Relaxed structures: R3m GeTe(11-20) on Cm B4C(010)

3 cells of GeTe(11-20) on 2 of B4C(010), with [1-102] along [101]; the film is strained by +4.1% and −4.5% in the plane and −0.6% along its normal. The learned potential PET-MAD placed the film on the substrate, for up to three pairs of terminations. DFT then relaxed up to 6 Å on each side of the interface, with the rest of the substrate held and the rest of the film rigid, and the same atoms of each slab alone.

The strained slab of R3m GeTe(11-20) alone (33 Ge and 33 Te atoms), relaxed in r2SCAN+rVV10:
66
Lattice="0.8306 7.6664 0 -10.0826 0 0 0 0 34.56" pbc="T T F"
Te -7.666 2.032 6.849
Te -4.028 4.588 6.849
Te -0.39 7.143 6.849
Ge -2.629 2.375 7.134
Ge -9.074 4.93 7.134
Ge -5.437 7.486 7.134
Ge -9.337 1.046 8.767
Ge -5.7 3.601 8.767
Ge -2.062 6.157 8.767
Te -4.397 0.837 8.93
Te -0.76 3.392 8.93
Te -7.204 5.947 8.93
Te -7.665 2.094 11.008
Te -4.027 4.649 11.008
Te -0.389 7.205 11.008
Ge -2.397 2.52 11.121
Ge -8.842 5.076 11.121
Ge -5.204 7.631 11.121
Te -4.372 0.885 13.128
Ge -9.198 1.209 13.129
Te -0.734 3.44 13.128
Ge -5.56 3.765 13.129
Te -7.179 5.996 13.128
Ge -1.922 6.32 13.129
Te -7.594 2.163 15.204
Ge -2.338 2.487 15.205
Te -3.956 4.718 15.204
Ge -8.783 5.042 15.205
Te -0.319 7.274 15.204
Ge -5.145 7.598 15.205
Te -4.372 0.885 17.28
Ge -9.198 1.209 17.281
Te -0.734 3.44 17.28
Ge -5.56 3.765 17.281
Te -7.179 5.996 17.28
Ge -1.922 6.32 17.281
Te -7.594 2.163 19.356
Ge -2.338 2.487 19.357
Te -3.956 4.718 19.356
Ge -8.783 5.042 19.357
Te -0.319 7.274 19.356
Ge -5.145 7.598 19.357
Te -4.372 0.885 21.432
Ge -9.198 1.209 21.433
Te -0.734 3.44 21.432
Ge -5.56 3.765 21.433
Te -7.179 5.996 21.432
Ge -1.922 6.32 21.433
Ge -2.408 2.498 23.421
Ge -8.853 5.053 23.421
Ge -5.215 7.609 23.421
Te -7.646 2.114 23.534
Te -4.009 4.67 23.534
Te -0.371 7.225 23.534
Te -4.4 0.84 25.6
Te -0.762 3.395 25.6
Te -7.207 5.95 25.6
Ge -9.328 1.052 25.832
Ge -5.691 3.607 25.832
Ge -2.053 6.163 25.832
Ge -2.622 2.365 27.374
Ge -9.067 4.921 27.374
Ge -5.429 7.476 27.374
Te -7.645 2.075 27.729
Te -4.008 4.63 27.729
Te -0.37 7.186 27.729

The interface (144 B, 36 C, 33 Ge and 33 Te atoms), relaxed in r2SCAN+rVV10:
246
Lattice="0.8306 7.6664 0 -10.0826 0 0 0 0 53.76" pbc="T T F"
B -8.148 0.155 7.125
B -3.107 0.155 7.125
B -8.437 1.666 7.374
B -3.396 1.666 7.374
B -9.61 0.518 7.754
B -4.569 0.518 7.754
B -7.136 6.344 7.867
B -2.095 6.344 7.867
B -7.037 1.214 8.219
B -1.996 1.214 8.219
C -7.85 2.494 8.519
C -2.809 2.494 8.519
C -5.767 0.466 8.611
C -0.726 0.466 8.611
B -7.181 3.897 8.675
B -2.14 3.897 8.675
C -8.033 5.29 8.671
C -2.992 5.29 8.671
B -5.606 6.657 8.664
B -0.565 6.657 8.664
B -4.647 5.214 8.784
B 0.395 5.214 8.784
B -5.651 4.025 9.548
B -0.61 4.025 9.548
B -7.118 6.535 9.62
B -2.076 6.535 9.62
B -5.028 1.012 9.968
B 0.013 1.012 9.968
B -8.519 1.953 9.958
B -3.478 1.953 9.958
B -7.12 4.85 10.127
B -2.079 4.85 10.127
B -5.651 5.741 10.135
B -0.61 5.741 10.135
B -8.549 0.205 10.506
B -3.508 0.205 10.506
B -5.026 2.73 10.49
B 0.015 2.73 10.49
B -5.047 0.014 11.415
B -0.006 0.014 11.415
B -7.539 1.423 11.395
B -2.498 1.423 11.395
C -5.902 1.492 11.395
C -0.86 1.492 11.395
B -8.513 2.927 11.411
B -3.472 2.927 11.411
C -4.933 6.282 11.444
C 0.108 6.282 11.444
C -7.85 4.367 11.454
C -2.809 4.367 11.454
B -8.925 5.31 11.455
B -3.884 5.31 11.455
B -8.553 0.189 12.322
B -3.511 0.189 12.322
B -5.011 2.734 12.313
B 0.03 2.734 12.313
B -5.003 1.016 12.85
B 0.039 1.016 12.85
B -8.547 1.923 12.836
B -3.506 1.923 12.836
B -7.108 4.849 12.773
B -2.067 4.849 12.773
B -5.611 5.756 12.787
B -0.57 5.756 12.787
B -5.617 4.022 13.3
B -0.575 4.022 13.3
B -7.117 6.567 13.309
B -2.075 6.567 13.309
C -5.735 0.557 14.209
C -0.693 0.557 14.209
B -6.824 1.486 14.209
B -1.782 1.486 14.209
C -7.887 2.435 14.209
C -2.846 2.435 14.209
B -7.147 3.832 14.209
B -2.106 3.832 14.209
C -8.003 5.339 14.209
B -4.614 5.252 14.209
C -2.962 5.339 14.209
B 0.427 5.252 14.209
B -5.578 6.772 14.209
B -0.537 6.772 14.209
B -5.617 4.022 15.118
B -0.575 4.022 15.118
B -7.117 6.567 15.109
B -2.075 6.567 15.109
B -5.003 1.016 15.569
B 0.039 1.016 15.569
B -8.547 1.923 15.582
B -3.506 1.923 15.582
B -7.108 4.849 15.645
B -2.067 4.849 15.645
B -5.611 5.756 15.632
B -0.57 5.756 15.632
B -8.553 0.189 16.096
B -3.511 0.189 16.096
B -5.011 2.734 16.105
B 0.03 2.734 16.105
B -7.55 1.418 17.005
B -2.509 1.418 17.005
C -5.897 1.506 17.005
C -0.856 1.506 17.005
B -8.514 2.938 17.005
B -3.473 2.938 17.005
C -7.84 4.39 17.005
C -2.799 4.39 17.005
B -8.929 5.319 17.005
B -3.888 5.319 17.005
C -4.951 6.268 17.005
C 0.09 6.268 17.005
B -4.211 7.665 17.005
B 0.83 7.665 17.005
B -8.553 0.189 17.914
B -3.511 0.189 17.914
B -5.011 2.734 17.905
B 0.03 2.734 17.905
B -5.003 1.016 18.441
B 0.039 1.016 18.441
B -8.547 1.923 18.427
B -3.506 1.923 18.427
B -7.108 4.849 18.364
B -2.067 4.849 18.364
B -5.611 5.756 18.378
B -0.57 5.756 18.378
B -5.617 4.022 18.892
B -0.575 4.022 18.892
B -7.117 6.567 18.901
B -2.075 6.567 18.901
C -0.742 0.548 19.74
C -5.736 0.524 19.755
B -6.806 1.475 19.773
B -1.826 1.483 19.773
C -7.845 2.452 19.752
C -2.866 2.456 19.794
B -2.117 3.845 19.807
B -7.14 3.853 19.807
B -4.615 5.248 19.835
C -8.001 5.341 19.812
C -2.969 5.339 19.826
B 0.432 5.266 19.812
B -5.577 6.751 19.818
B -0.552 6.766 19.81
B -5.627 4.031 20.741
B -0.578 4.05 20.688
B -7.119 6.562 20.719
B -2.087 6.552 20.761
B 0.031 1.04 21.023
B -8.583 1.919 21.04
B -5.032 0.978 21.095
B -3.538 1.919 21.143
B -2.095 4.829 21.265
B -7.138 4.864 21.273
B -5.579 5.754 21.293
B -0.539 5.767 21.261
B 0.06 2.723 21.509
B -8.611 0.197 21.608
B -3.546 0.198 21.727
B -5.074 2.676 21.661
B -7.62 1.384 22.372
C -6.028 1.422 22.372
B -2.435 1.438 22.419
C -0.849 1.53 22.422
B -0.031 0.099 22.487
B -8.55 2.874 22.5
B -5.104 0.073 22.623
C -7.883 4.336 22.613
B -3.573 2.806 22.66
C -2.759 4.317 22.7
C 0.118 6.359 22.672
C -4.924 6.246 22.774
B -9.108 5.108 23.048
B -0.039 2.644 23.234
B -3.829 5.268 23.228
B -5.136 2.261 23.429
B -1.53 4.233 23.598
B -6.795 4.513 23.762
B -5.966 5.937 23.931
B -0.38 5.682 23.968
Ge -3.481 0.82 24.07
B -0.073 4.042 24.228
B -6.167 3.111 24.418
Te -3.922 4.708 25.715
Ge -5.569 6.937 25.757
Te -7.41 2.068 25.938
Te -0.324 6.908 25.934
Ge -9.245 4.242 26.14
Ge -2.229 5.643 27.732
Te -4.324 0.668 27.948
Te -7.002 5.899 27.865
Ge -9.545 0.348 27.961
Ge -5.855 2.942 28.025
Te -0.843 3.201 27.954
Ge -9.258 4.199 29.95
Ge -5.354 6.897 29.868
Ge -2.788 1.648 29.958
Te -7.594 1.977 30.014
Te -3.884 4.574 30.034
Te -0.286 7.095 30.019
Ge -9.607 0.4 32.079
Te -4.351 0.724 32.078
Ge -5.969 2.955 32.079
Te -0.713 3.28 32.078
Ge -2.332 5.511 32.079
Te -7.158 5.835 32.078
Ge -2.747 1.678 34.155
Te -7.573 2.002 34.154
Ge -9.192 4.233 34.155
Te -3.935 4.557 34.154
Ge -5.554 6.789 34.155
Te -0.298 7.113 34.154
Ge -9.607 0.4 36.231
Te -4.351 0.724 36.23
Ge -5.969 2.955 36.231
Te -0.713 3.28 36.23
Ge -2.332 5.511 36.231
Te -7.158 5.835 36.23
Ge -2.747 1.678 38.307
Te -7.573 2.002 38.306
Ge -9.192 4.233 38.307
Te -3.935 4.557 38.306
Ge -5.554 6.789 38.307
Te -0.298 7.113 38.306
Ge -9.607 0.4 40.383
Te -4.351 0.724 40.382
Ge -5.969 2.955 40.383
Te -0.713 3.28 40.382
Ge -2.332 5.511 40.383
Te -7.158 5.835 40.382
Ge -2.676 1.667 42.371
Ge -9.121 4.222 42.371
Ge -5.484 6.778 42.371
Te -7.521 2.05 42.484
Te -3.883 4.606 42.484
Te -0.245 7.161 42.484
Te -4.322 0.769 44.55
Te -0.685 3.325 44.55
Te -7.129 5.88 44.55
Ge -9.476 0.557 44.782
Ge -5.839 3.112 44.782
Ge -2.201 5.668 44.782
Ge -2.462 1.799 46.324
Ge -8.907 4.355 46.324
Ge -5.269 6.91 46.324
Te -7.522 2.09 46.68
Te -3.884 4.645 46.68
Te -0.247 7.201 46.68
